Relaxed surfaces of CuAuZnSiTe4 (I-4)

Miller indices refer to the conventional cell with roughly a = 6.1 Å, c = 12.0 Å. A slab's termination, or an adsorbate's site, needn't be the most stable one. Unless it was free, the lattice is the bulk crystal's, which may come from another functional.

A (101) slab (3 Au, 3 Cu, 3 Si, 12 Te and 3 Zn atoms), relaxed in r2SCAN with the first 10 atoms held:
24
Lattice="6.0674 0 0 -3.0337 6.78 0 0 0 29.7836" pbc="T T F"
Te 1.534 6.048 11.801
Cu 3.034 4.065 12.556
Te 1.471 2.11 13.255
Au 0 6.777 13.913
Te -1.534 4.65 14.596
Si 0 2.708 15.269
Te 4.596 0.737 15.999
Zn 3.034 5.419 16.626
Te 1.534 3.333 17.227
Cu 3.034 1.35 17.982
Te 0.937 4.793 7.525
Cu 2.941 6.032 8.247
Au 2.802 3.447 8.807
Te 1.658 0.718 9.143
Si 0.02 5.46 9.82
Te -1.414 3.46 10.632
Zn 0.067 1.293 11.189
Te -1.514 6.128 18.676
Au 0.227 4.11 19.584
Te 4.611 1.988 19.871
Si 0.048 0.037 20.688
Zn 2.611 2.603 21.388
Te 1.636 4.974 21.652
Te 1.35 0.778 22.643

A (100) slab (8 Au, 8 Cu, 8 Si, 32 Te and 8 Zn atoms), relaxed in r2SCAN with the first 24 atoms held:
64
Lattice="12.1348 0 0 6.0674 12.1269 0 0 0 26.4295" pbc="T T F"
Cu 0 0 11.698
Cu 6.067 0 11.698
Zn 3.034 3.032 11.698
Zn 9.101 3.032 11.698
Si 6.067 6.063 11.698
Si 12.135 6.063 11.698
Au 9.101 9.095 11.698
Au 15.168 9.095 11.698
Te 1.562 1.436 13.197
Te 7.63 1.436 13.197
Te 4.533 4.628 13.169
Te 10.601 4.628 13.169
Te 7.539 7.499 13.232
Te 13.606 7.499 13.232
Te 10.635 10.691 13.26
Te 16.703 10.691 13.26
Si 3.034 0 14.732
Si 9.101 0 14.732
Au 6.067 3.032 14.732
Au 12.135 3.032 14.732
Cu 3.034 6.063 14.732
Cu 9.101 6.063 14.732
Zn 6.067 9.095 14.732
Zn 12.135 9.095 14.732
Te 2.058 1.677 6.859
Te 8.125 1.677 6.859
Te 10.321 10.539 7.12
Te 16.389 10.539 7.12
Si 2.979 0.054 8.463
Si 9.047 0.054 8.463
Au 6.228 2.037 8.532
Au 12.296 2.037 8.532
Zn 5.585 9.708 9.076
Zn 11.652 9.708 9.076
Te 4.733 7.377 9.977
Te 10.8 7.377 9.977
Te 4.425 1.352 10.238
Te 10.492 1.352 10.238
Te 7.434 4.554 10.193
Te 13.501 4.554 10.193
Te 7.613 10.789 10.161
Te 13.681 10.789 10.161
Cu 8.426 6.806 10.757
Cu 14.493 6.806 10.757
Cu 0.675 0.742 15.672
Cu 6.742 0.742 15.672
Te 4.676 7.416 16.192
Te 10.744 7.416 16.192
Te 7.735 10.617 16.236
Te 13.802 10.617 16.236
Te 7.555 4.726 16.268
Te 13.623 4.726 16.268
Te 4.368 1.314 16.453
Te 10.436 1.314 16.453
Zn 3.516 3.644 17.353
Zn 9.584 3.644 17.353
Au 8.94 8.1 17.897
Au 15.007 8.1 17.897
Si 6.122 6.117 17.967
Si 12.189 6.117 17.967
Te 4.847 4.475 19.31
Te 10.915 4.475 19.31
Te 7.043 7.74 19.571
Te 13.111 7.74 19.571

A (101) slab (3 Au, 3 Cu, 3 Si, 12 Te and 3 Zn atoms), relaxed in r2SCAN with the first 10 atoms held:
24
Lattice="6.0674 0 0 -3.0337 6.78 0 0 0 29.8554" pbc="T T F"
Au 3.034 2.711 11.873
Te 1.5 0.585 12.556
Si 0 5.423 13.23
Te -1.471 3.452 13.959
Zn 0 1.354 14.586
Te 1.534 6.048 15.188
Cu 3.034 4.065 15.943
Te 1.471 2.11 16.641
Au 0 6.777 17.299
Te -1.534 4.65 17.982
Te 1.994 3.703 7.605
Te -1.468 6.557 8.511
Zn 0.051 4.55 9.113
Si 2.639 1.981 9.259
Te 4.99 2.213 9.946
Cu -2.992 6.778 10.548
Te 1.505 4.928 11.277
Si -0.021 2.706 18.651
Te 4.649 0.673 19.385
Zn 3.288 5.465 20.22
Te 1.634 3.286 20.512
Cu 2.627 0.897 20.947
Au -0.148 4.694 21.712
Te -1.914 6.359 22.487

A (110) slab (3 Au, 3 Cu, 3 Si, 12 Te and 3 Zn atoms), relaxed in r2SCAN with the first 8 atoms held:
24
Lattice="7.4278 0 0 -2.4717 7.0045 0 0 0 25.05" pbc="T T F"
Te 0.079 2.597 11.42
Cu 0 0 11.465
Si 2.478 3.502 11.465
Te 2.534 6.066 11.509
Zn 3.714 0 13.61
Te 3.624 2.637 13.59
Au -1.236 3.502 13.61
Te -1.274 6.212 13.63
Te 2.6 5.881 6.652
Te -0.197 2.503 7.106
Cu 2.015 3.646 7.713
Si 6.697 0.197 8.087
Au 4.379 0.069 9.022
Zn -1.145 3.679 9.3
Te -1.138 6.305 9.307
Te 3.742 2.76 9.357
Si 0.004 0.021 15.748
Te 2.582 6.028 15.659
Te 0.092 2.582 15.808
Cu 2.617 3.392 15.915
Au 3.535 0.516 17.207
Zn 5.653 3.631 17.27
Te -1.314 6.19 17.797
Te 3.474 2.897 18.269

A (102) slab (5 Au, 5 Cu, 5 Si, 20 Te and 5 Zn atoms), relaxed in r2SCAN with the first 8 atoms held:
40
Lattice="6.0674 0 0 0 17.1556 0 0 0 22.9957" pbc="T T F"
Te 4.568 14.984 11.419
Si 0 4.286 11.508
Te 4.533 6.342 11.483
Au 0 8.575 11.508
Cu 0 12.864 11.508
Zn 0 17.153 11.508
Te 4.596 2.186 11.577
Te 4.505 10.788 11.552
Te 4.704 2.114 6.471
Te 4.227 15.177 7.29
Te 4.697 10.252 7.351
Te 4.694 6.471 7.49
Cu 5.61 0.13 7.827
Au 5.193 12.783 7.796
Zn 5.62 4.019 7.881
Si 5.657 8.398 8.828
Au 3.982 2.064 9
Zn 3.102 11.021 9.297
Te 1.584 0.094 9.392
Cu 2.99 6.182 9.404
Te 1.434 12.985 9.373
Si 2.891 15.084 9.395
Te 1.559 4.089 9.531
Te 1.944 8.538 9.505
Si 2.941 10.678 13.601
Te 1.611 12.911 13.555
Cu 3.164 2.533 13.688
Te 1.337 4.294 13.679
Te 1.525 8.528 13.721
Zn 3.178 6.278 13.805
Te 1.228 17.023 13.835
Au 3.432 15.099 13.903
Si 5.051 16.687 14.884
Cu 5.526 8.397 15.159
Zn 5.665 12.741 15.173
Au 5.057 3.962 15.255
Te 4.316 10.591 15.71
Te 4.034 1.591 15.885
Te 4.343 6.399 16.077
Te 4.6 14.745 16.428
